Relaxed surfaces of NbSbS3 (Pnma)

Miller indices refer to the conventional cell with roughly a = 8.8 Å, b = 3.5 Å, c = 13.7 Å. A slab's termination, or an adsorbate's site, needn't be the most stable one. Unless it was free, the lattice is the bulk crystal's, which may come from another functional.

A (001) slab (4 Nb, 12 S and 4 Sb atoms), relaxed in r2SCAN+rVV10:
20
Lattice="3.554 0 0 0 8.6663 0 0 0 27.1366" pbc="T T F"
S 2.666 6.117 7.326
Sb 0.889 4.558 8.161
S 0.889 0.229 8.348
Nb 2.666 7.67 9.523
S 2.666 2.852 10.09
S 0.889 5.91 10.244
Nb 0.889 1.046 10.663
S 2.666 8.504 11.843
Sb 2.666 4.055 12.392
S 0.889 2.389 12.923
S 0.889 6.722 14.214
Sb 2.666 8.388 14.745
S 2.666 4.171 15.294
Nb 0.889 5.38 16.473
S 0.889 1.577 16.892
S 2.666 7.186 17.047
Nb 2.666 3.337 17.614
S 0.889 4.562 18.788
Sb 0.889 0.225 18.976
S 2.666 1.783 19.811

A (103) slab (12 Nb, 36 S and 12 Sb atoms), relaxed in r2SCAN+rVV10 with the first 32 atoms held:
60
Lattice="3.554 0 0 0 29.3866 0 0 0 30.4843" pbc="T T F"
Nb 0.889 0.684 12.167
S 2.666 2.535 12.422
S 2.666 11.251 12.501
S 2.666 17.132 12.604
S 2.666 28.457 12.692
S 0.889 13.991 12.812
S 2.666 23.063 13.633
S 0.889 8.597 13.753
S 0.889 19.922 13.841
S 0.889 25.803 13.943
S 0.889 5.132 14.023
Nb 2.666 6.983 14.278
S 0.889 0.875 14.776
Sb 2.666 2.617 15.015
Sb 0.889 17.736 15.239
Nb 2.666 21.179 15.223
Sb 2.666 26.985 15.245
Nb 0.889 23.542 15.261
Sb 0.889 12.717 15.469
S 2.666 14.459 15.708
Nb 0.889 8.351 16.206
S 2.666 10.202 16.461
S 2.666 18.918 16.541
S 2.666 24.799 16.644
S 2.666 6.737 16.731
S 0.889 21.658 16.851
S 2.666 1.344 17.673
S 0.889 16.264 17.792
S 0.889 27.589 17.88
S 0.889 4.084 17.983
S 0.889 12.799 18.063
Nb 2.666 14.651 18.318
S 2.666 28.451 7.518
Sb 0.889 26.74 7.723
S 2.666 15.367 9.567
S 0.889 1.023 9.722
S 0.889 12.262 9.797
S 0.889 18.257 9.916
S 0.889 26.88 10.125
Nb 2.666 28.793 10.263
Sb 0.889 10.151 11.195
Nb 2.666 13.517 11.181
Nb 0.889 15.864 11.177
Sb 2.666 19.281 11.35
Sb 0.889 4.896 11.541
S 2.666 6.671 11.582
S 0.889 8.664 18.902
Sb 2.666 10.439 18.943
Sb 0.889 25.44 19.134
Nb 0.889 1.817 19.304
Sb 2.666 5.183 19.289
Nb 2.666 28.857 19.307
Nb 0.889 15.928 20.221
S 2.666 17.841 20.359
S 2.666 26.464 20.568
S 2.666 3.073 20.687
S 2.666 14.311 20.762
S 0.889 29.354 20.918
Sb 2.666 17.981 22.761
S 0.889 16.27 22.966

A (101) slab (8 Nb, 24 S and 8 Sb atoms), relaxed in r2SCAN+rVV10:
40
Lattice="3.554 0 0 0 16.2092 0 0 0 31.3233" pbc="T T F"
Sb 0.889 15.299 7.623
S 2.666 0.738 8.208
S 0.889 6.587 9.626
Sb 0.889 4.044 9.827
S 0.889 14.371 9.839
Nb 2.666 16.025 10.819
S 2.666 9.406 10.896
S 0.889 1.493 11.061
Nb 2.666 7.012 11.42
S 2.666 4.38 11.526
S 0.889 11.724 12.508
Nb 0.889 9.098 12.554
S 2.666 14.656 12.826
Nb 0.889 0.12 13.126
S 0.889 6.694 13.078
Sb 2.666 12.076 14.222
S 2.666 1.625 14.266
S 2.666 9.511 14.38
Sb 0.889 4.224 14.781
S 0.889 15.214 15.491
S 2.666 5.629 15.832
Sb 2.666 0.409 16.542
S 0.889 11.331 16.943
S 0.889 3.008 17.058
Sb 0.889 8.767 17.101
Nb 2.666 4.514 18.197
S 2.666 14.149 18.246
S 0.889 6.187 18.498
S 2.666 9.118 18.815
Nb 2.666 11.744 18.77
S 0.889 0.253 19.797
Nb 0.889 13.83 19.903
S 2.666 3.141 20.263
S 0.889 11.436 20.427
Nb 0.889 4.818 20.505
Sb 2.666 0.59 21.497
S 2.666 6.471 21.484
S 2.666 14.255 21.697
S 0.889 3.895 23.115
Sb 2.666 5.544 23.7

A (102) slab (8 Nb, 24 S and 8 Sb atoms), relaxed in r2SCAN+rVV10 with the first 20 atoms held:
40
Lattice="3.554 0 0 0 22.0919 0 0 0 28.891" pbc="T T F"
S 0.889 12.304 12.48
Nb 0.889 0.496 12.69
Sb 0.889 4.923 12.763
S 2.666 15.431 12.85
S 2.666 20.905 12.911
S 2.666 2.269 13.279
S 2.666 6.592 13.317
Sb 0.889 9.9 13.455
S 0.889 18.068 13.656
Nb 2.666 13.287 14.069
Nb 0.889 15.604 14.538
S 2.666 10.823 14.951
Sb 2.666 18.992 15.152
S 0.889 0.207 15.291
S 0.889 4.53 15.328
S 0.889 7.986 15.696
Sb 2.666 1.876 15.844
S 0.889 13.461 15.757
Nb 2.666 6.303 15.917
S 2.666 16.587 16.128
Sb 0.889 20.125 7.712
S 2.666 21.845 7.814
S 0.889 19.827 10.099
S 0.889 1.277 10.345
Nb 2.666 21.681 10.585
S 0.889 19.032 17.913
Nb 0.889 7.27 18.026
S 2.666 22.053 18.223
S 2.666 5.587 18.294
S 2.666 9.135 18.472
Sb 0.889 16.685 18.712
S 0.889 2.659 18.87
Nb 2.666 19.986 19.551
Nb 0.889 0.219 19.897
S 2.666 17.393 20.329
Sb 2.666 3.558 20.354
S 0.889 7.145 20.783
Sb 2.666 8.902 20.868
S 0.889 20.228 21.213
S 2.666 1.255 21.43
